Relaxed structures from a DFT study of an N dangling bond (backed by two Si) near the interface of Si3N4 on Si(001)

They can include metastable forms and reference structures, such as a clean host or a free molecule. Learned potentials proposed many of the starting structures, and made any amorphous part.

A reaction's end (H19N72Si163, net moment 1 μB), relaxed in r2SCAN:
254
Lattice="11.5491 0 0 0 11.5491 0 0.5542 0.4135 28.1478" pbc="T T T"
Si 6.577 8.948 0.043
N 11.406 4.995 0.126
N 6.573 10.635 0.149
H 0.031 5.989 0.222
N 4.023 3.926 0.48
N 4.158 0.206 0.582
Si 9.751 0.407 0.809
Si 9.905 4.51 0.967
Si 9.73 8.464 0.952
Si 5.668 3.801 1.149
Si 2.478 3.444 1.15
Si 2.553 11.511 1.243
Si 2.824 7.719 1.329
Si 5.654 11.422 1.413
Si 5.224 7.835 1.551
Si 9.966 2.342 2.227
Si 2.121 5.662 2.345
Si 9.749 6.376 2.366
Si 6.018 1.932 2.546
Si 5.863 5.802 2.517
Si 9.643 10.173 2.509
Si 2.164 9.626 2.583
Si 2.271 1.797 2.718
Si 5.714 9.682 2.935
Si 8.038 2.152 3.725
Si 0.172 6.039 3.689
Si 0.204 2.137 3.794
Si 7.858 6.043 3.765
Si 0.105 9.868 3.78
Si 3.958 5.779 3.897
Si 4.17 1.94 4.039
Si 7.82 9.84 3.958
Si 3.84 9.738 4.226
Si 0.177 4.103 5.113
Si 7.927 4.075 5.116
Si 0.157 7.911 5.147
Si 0.164 0.217 5.202
Si 7.894 0.265 5.23
Si 7.847 7.878 5.247
Si 4.043 3.927 5.301
Si 3.942 7.701 5.328
Si 4.008 0.131 5.488
Si 9.824 4.054 6.518
Si 9.807 0.175 6.606
Si 2.061 4.026 6.564
Si 6.018 4.028 6.559
Si 2.013 7.842 6.618
Si 5.926 7.833 6.604
Si 9.802 7.853 6.558
Si 2.016 0.204 6.688
Si 6.011 0.182 6.685
Si 9.809 2.148 7.92
Si 9.806 5.944 7.941
Si 5.974 2.145 7.979
Si 2.034 2.151 7.989
Si 2.049 5.927 7.961
Si 5.962 5.926 7.962
Si 2.063 9.768 7.974
Si 5.969 9.753 7.976
Si 9.801 9.766 7.955
Si 7.905 2.148 9.318
Si 4.005 2.153 9.294
Si 7.882 5.946 9.315
Si 11.707 5.93 9.339
Si 4.004 5.954 9.287
Si 7.88 9.737 9.343
Si 4.015 9.77 9.305
Si 11.683 2.149 9.352
Si 11.712 9.745 9.353
Si 4.013 0.183 10.592
Si 7.887 0.182 10.604
Si 11.711 0.175 10.627
Si 3.994 4.068 10.681
Si 7.875 4.064 10.717
Si 11.711 4.06 10.744
Si 4.01 7.844 10.698
Si 7.867 7.817 10.742
Si 11.724 7.817 10.746
Si 5.944 0.221 11.921
Si 2.101 0.203 11.956
Si 5.909 4.085 12.044
Si 9.794 11.671 11.968
Si 2.108 4.079 12.097
Si 9.793 4.071 12.093
Si 2.116 7.83 12.121
Si 5.912 7.827 12.101
Si 9.793 7.784 12.109
Si 5.877 2.126 13.311
Si 9.803 2.058 13.267
Si 2.071 9.855 13.329
Si 5.971 9.87 13.277
Si 2.143 2.101 13.35
Si 9.792 9.758 13.355
Si 2.138 5.931 13.601
Si 5.877 5.912 13.56
Si 9.799 5.918 13.594
Si 7.849 2.02 14.528
Si 11.727 2.023 14.592
Si 4.043 10.021 14.575
Si 7.857 9.739 14.677
Si 11.706 9.779 14.713
Si 4.022 2.193 14.791
Si 7.807 5.846 14.92
Si 11.761 5.926 14.987
Si 4.023 5.926 15.117
Si 7.848 11.721 15.923
Si 4.12 8.221 15.976
Si 11.641 11.727 16.02
Si 4.013 0.281 16.127
Si 7.867 3.742 16.075
Si 11.721 3.792 16.095
Si 7.769 7.867 16.146
Si 11.841 7.98 16.244
Si 3.995 3.806 16.573
H 9.613 9.793 17.113
Si 9.683 0.684 17.281
Si 9.801 3.157 17.278
Si 9.741 8.306 17.301
Si 2.361 8.681 17.401
Si 6.029 11.703 17.392
Si 1.991 11.789 17.402
Si 5.907 8.53 17.469
Si 6.172 3.219 17.643
Si 1.81 3.311 17.735
N 6.075 10.134 18.182
N 2.113 10.249 18.26
N 1.627 1.642 18.481
N 6.281 1.553 18.455
N 2.772 7.435 18.551
N 5.657 7.376 18.742
H 6.384 6.668 18.808
N 9.814 4 18.864
N 6.652 4.34 18.936
N 1.343 4.527 18.94
H 11.586 7.181 18.902
H 6.807 10.098 18.904
N 4.023 5.099 19.436
Si 4.182 6.832 19.412
N 11.134 9.9 19.432
Si 9.929 11.164 19.398
Si 1.356 7.333 19.545
Si 9.824 8.724 19.603
Si 8.232 4.074 19.658
Si 11.337 4.25 19.76
Si 1.246 10.152 19.795
Si 0.785 1.371 20.054
N 8.747 10.087 20.107
N 10.671 0.876 20.225
Si 6.426 1.69 20.219
Si 5.378 4.305 20.19
Si 2.477 4.892 20.269
H 10.051 1.653 20.428
N 7.833 2.631 20.605
N 1.633 8.734 20.551
N 5.115 2.708 20.703
N 0.512 2.929 20.66
N 1.751 6.333 20.82
N 1.595 11.538 20.809
H 4.003 10.262 20.86
N 9.306 7.772 20.971
H 6.139 8.663 21.021
N 8.403 5.064 21.062
N 4.163 7.173 21.186
N 10.957 5.071 21.268
N 6 0.562 21.503
Si 2.586 7.728 21.531
H 6.527 5.799 21.606
Si 8.357 9.226 21.588
N 5.79 5.108 21.664
Si 9.602 6.163 21.669
N 6.63 9.219 21.72
N 3.1 4.376 21.818
N 3.991 10.394 21.873
Si 11.253 3.488 22.049
Si 8.316 3.608 21.98
Si 4.896 1.796 22.161
Si 4.294 5.705 22.221
Si 2.661 11.474 22.232
Si 5.704 10.566 22.282
N 3.18 1.576 22.364
N 9.787 2.772 22.373
H 11.623 8.776 22.486
Si 2.511 3.107 22.841
H 11.041 11.583 22.802
N 11.325 7.982 23.042
N 2.421 8.075 23.116
N 0.827 3.044 23.221
N 8.979 9.558 23.212
N 9.29 6.448 23.395
N 8.013 3.856 23.678
N 5.45 2.027 23.824
Si 9.831 8.104 23.813
N 2.106 10.837 23.808
N 10.902 11.536 23.811
N 8.217 0.958 23.856
Si 9.094 2.437 23.904
N 4.226 5.942 23.925
Si 1.113 7.427 23.933
N 6.048 10.807 23.99
N 1.364 5.785 24.101
H 4.457 7.925 24.209
Si 9.235 11.099 24.166
Si 2.681 9.243 24.318
Si 6.584 0.855 24.445
N 3.086 3.523 24.382
H 0.603 5.276 24.542
Si 8.41 5.366 24.474
N 4.314 8.812 24.682
Si 11.983 2.749 24.846
Si 2.834 5.198 24.757
Si 0.806 11.541 24.778
N 7.042 6.319 24.879
Si 5.505 5.639 25.029
N 10.279 2.545 25.059
Si 4.471 2.787 25.075
N 1.417 8.429 25.327
Si 5.558 9.768 25.294
N 1.291 1.486 25.538
N 10.107 8.407 25.54
H 7.854 2.828 25.78
N 5.236 4.135 25.793
N 8.818 10.845 25.834
N 11.951 4.081 25.919
N 9.165 4.985 26.004
N 6.543 0.885 26.189
Si 10.291 3.76 26.241
N 11.9 10.71 26.152
N 3.928 1.714 26.316
N 6.986 8.86 26.281
Si 11.672 9.031 26.255
Si 8.83 9.242 26.335
Si 6.783 7.091 26.444
H 7.631 3.019 26.467
N 2.821 5.331 26.5
N 4.704 10.535 26.534
N 5.213 6.512 26.589
Si 2.31 1.709 26.94
Si 5.013 0.587 27.003
H 3.969 9.989 26.96
Si 8.008 11.926 27.035
Si 4.456 5.054 27.083
Si 1.425 4.563 27.171
H 10.181 3.264 27.619
Si 8.521 5.091 27.673
N 7.849 6.659 27.666
Si 12.028 11.052 27.832
N 9.113 1.244 27.888
N 2.057 3.166 27.947
H 8.513 7.37 27.951
N 11.631 9.222 28.027
N 2.056 11.871 27.995
N 7.333 4.022 28.089
H 2.987 8.318 28.05
N 8.872 9.045 28.05

A reaction's end (H19N72Si163, net moment 1 μB), relaxed in r2SCAN:
254
Lattice="11.5491 0 0 0 11.5491 0 0.5542 0.4135 28.1478" pbc="T T T"
H 7.234 2.565 0.001
N 6.882 3.531 0.034
Si 6.565 8.943 0.043
N 11.413 5.031 0.097
N 6.555 10.629 0.125
H 0.118 5.996 0.273
N 4.048 3.931 0.465
N 4.154 0.211 0.577
Si 9.716 0.455 0.803
Si 9.93 4.563 0.978
Si 9.72 8.468 0.969
Si 2.489 3.458 1.147
Si 5.652 3.798 1.213
Si 2.545 11.515 1.243
Si 2.816 7.722 1.329
Si 5.646 11.408 1.413
Si 5.212 7.83 1.546
Si 9.97 2.37 2.216
Si 2.129 5.661 2.346
Si 9.771 6.391 2.378
Si 5.887 5.806 2.511
Si 9.633 10.202 2.487
Si 5.995 1.914 2.575
Si 2.162 9.633 2.579
Si 2.269 1.804 2.708
Si 5.717 9.674 2.932
Si 8.038 2.16 3.724
Si 0.186 6.054 3.702
Si 0.202 2.147 3.789
Si 7.875 6.05 3.773
Si 0.099 9.88 3.772
Si 3.968 5.77 3.89
Si 7.825 9.847 3.955
Si 4.149 1.929 4.056
Si 3.84 9.732 4.222
Si 0.181 4.107 5.112
Si 7.929 4.077 5.117
Si 0.167 7.923 5.145
Si 0.164 0.222 5.195
Si 7.894 0.269 5.227
Si 7.852 7.885 5.244
Si 4.047 3.925 5.303
Si 3.949 7.698 5.321
Si 4.005 0.12 5.495
Si 9.826 4.058 6.519
Si 9.808 0.178 6.603
Si 2.062 4.03 6.565
Si 6.02 4.03 6.562
Si 2.021 7.845 6.616
Si 5.93 7.837 6.602
Si 9.808 7.857 6.556
Si 2.012 0.201 6.689
Si 6.012 0.185 6.686
Si 9.81 2.15 7.919
Si 9.81 5.947 7.939
Si 5.976 2.146 7.982
Si 2.037 2.152 7.987
Si 2.052 5.93 7.962
Si 5.966 5.93 7.961
Si 2.066 9.766 7.976
Si 5.971 9.755 7.976
Si 9.804 9.767 7.954
Si 7.907 2.149 9.319
Si 4.006 2.154 9.296
Si 7.885 5.947 9.315
Si 11.709 5.931 9.34
Si 4.006 5.956 9.287
Si 7.882 9.738 9.342
Si 4.017 9.774 9.307
Si 11.684 2.15 9.351
Si 11.714 9.744 9.354
Si 4.014 0.185 10.596
Si 7.889 0.183 10.604
Si 11.713 0.175 10.627
Si 3.996 4.07 10.682
Si 7.878 4.066 10.717
Si 11.713 4.06 10.745
Si 4.012 7.846 10.7
Si 7.87 7.818 10.742
Si 11.724 7.816 10.748
Si 5.947 0.222 11.923
Si 2.101 0.204 11.958
Si 5.911 4.085 12.044
Si 9.796 11.671 11.968
Si 2.109 4.079 12.099
Si 9.795 4.071 12.094
Si 2.117 7.831 12.123
Si 5.915 7.828 12.102
Si 9.794 7.783 12.11
Si 5.88 2.126 13.314
Si 9.805 2.058 13.268
Si 2.071 9.855 13.331
Si 5.973 9.87 13.278
Si 2.144 2.101 13.353
Si 9.793 9.757 13.356
Si 2.139 5.931 13.603
Si 5.879 5.912 13.561
Si 9.8 5.917 13.596
Si 7.852 2.019 14.528
Si 11.727 2.022 14.594
Si 4.044 10.021 14.574
Si 7.859 9.738 14.678
Si 11.706 9.778 14.715
Si 4.024 2.191 14.792
Si 7.808 5.845 14.921
Si 11.762 5.925 14.989
Si 4.024 5.926 15.117
Si 7.849 11.719 15.924
Si 4.119 8.221 15.977
Si 11.642 11.724 16.022
Si 4.012 0.28 16.129
Si 7.869 3.74 16.076
Si 11.722 3.79 16.097
Si 7.769 7.866 16.148
Si 11.839 7.978 16.247
Si 3.997 3.803 16.574
H 9.611 9.789 17.128
Si 9.683 0.68 17.284
Si 9.801 3.154 17.28
Si 9.739 8.301 17.306
Si 2.358 8.679 17.4
Si 6.029 11.7 17.389
Si 1.991 11.787 17.403
Si 5.907 8.53 17.468
Si 6.175 3.217 17.641
Si 1.811 3.308 17.735
N 6.074 10.132 18.184
N 2.112 10.246 18.263
N 6.284 1.55 18.455
N 1.627 1.639 18.485
N 2.771 7.434 18.553
N 5.659 7.377 18.745
H 6.384 6.666 18.806
N 9.815 3.999 18.867
N 6.656 4.336 18.939
N 1.344 4.523 18.944
H 11.585 7.178 18.906
H 6.809 10.096 18.902
N 4.026 5.1 19.436
Si 4.183 6.833 19.41
N 11.132 9.892 19.44
Si 9.927 11.157 19.401
Si 1.356 7.332 19.546
Si 9.823 8.715 19.61
Si 8.235 4.069 19.662
Si 11.338 4.247 19.761
Si 1.245 10.149 19.795
Si 0.782 1.366 20.053
N 8.747 10.078 20.117
N 10.669 0.868 20.232
Si 6.429 1.686 20.215
Si 5.38 4.303 20.186
Si 2.479 4.893 20.265
H 10.048 1.649 20.413
N 7.84 2.62 20.605
N 1.633 8.732 20.555
N 5.12 2.706 20.7
N 0.504 2.923 20.66
N 1.751 6.331 20.822
N 1.594 11.535 20.811
H 4.008 10.254 20.865
N 9.304 7.763 20.981
H 6.137 8.663 21.029
N 8.402 5.052 21.073
N 4.162 7.174 21.186
N 10.958 5.065 21.271
N 6.003 0.56 21.503
Si 2.584 7.725 21.533
H 6.53 5.796 21.602
Si 8.356 9.217 21.596
N 5.791 5.106 21.662
Si 9.603 6.153 21.674
N 6.629 9.215 21.732
N 3.103 4.374 21.813
N 3.995 10.394 21.878
Si 8.316 3.591 21.984
Si 11.249 3.481 22.05
Si 4.897 1.794 22.154
Si 4.296 5.705 22.212
Si 2.662 11.472 22.229
Si 5.707 10.567 22.285
N 3.182 1.574 22.36
N 9.785 2.776 22.399
H 11.61 8.771 22.489
Si 2.516 3.106 22.833
H 11.032 11.578 22.8
N 11.319 7.977 23.048
N 2.42 8.076 23.119
N 0.834 3.042 23.214
N 8.972 9.543 23.226
N 9.293 6.429 23.406
N 7.99 3.838 23.685
N 8.223 0.939 23.849
N 5.449 2.027 23.817
Si 9.827 8.091 23.824
N 2.109 10.837 23.807
N 10.903 11.518 23.81
Si 9.081 2.43 23.932
N 4.227 5.942 23.917
Si 1.111 7.429 23.935
N 6.053 10.812 23.998
N 1.363 5.786 24.093
H 4.445 7.916 24.229
Si 9.237 11.084 24.173
Si 2.678 9.245 24.32
Si 6.591 0.867 24.437
N 3.09 3.525 24.375
H 0.602 5.273 24.528
Si 8.399 5.345 24.467
Si 2.832 5.2 24.745
N 4.31 8.812 24.689
Si 12 2.745 24.837
Si 0.808 11.539 24.773
N 7.046 6.309 24.884
Si 5.503 5.636 25.018
N 10.298 2.515 25.059
Si 4.473 2.79 25.069
N 1.413 8.431 25.33
Si 5.561 9.762 25.286
N 1.303 1.484 25.533
N 10.104 8.397 25.551
H 7.876 2.699 25.849
N 5.25 4.132 25.792
N 11.955 4.081 25.908
N 8.819 10.837 25.853
N 9.136 4.914 25.998
N 11.896 10.713 26.146
N 6.564 0.966 26.188
Si 10.309 3.726 26.237
N 3.929 1.726 26.317
N 6.987 8.84 26.284
Si 11.67 9.036 26.262
Si 6.773 7.076 26.444
Si 8.827 9.224 26.352
N 2.822 5.333 26.487
N 4.735 10.562 26.519
N 5.2 6.514 26.571
Si 2.31 1.716 26.942
Si 5.022 0.613 27.004
H 4.03 10.01 26.991
Si 8.005 11.926 27.034
Si 4.45 5.058 27.071
Si 1.424 4.574 27.163
H 10.228 3.25 27.616
Si 8.6 5.089 27.674
N 7.795 6.582 27.69
Si 12.001 11.075 27.824
N 9.027 1.318 27.915
N 2.064 3.18 27.942
H 2.987 8.319 28.046
N 11.608 9.246 28.029
N 2.039 11.883 27.998
H 8.389 7.312 28.074
N 8.848 8.999 28.063
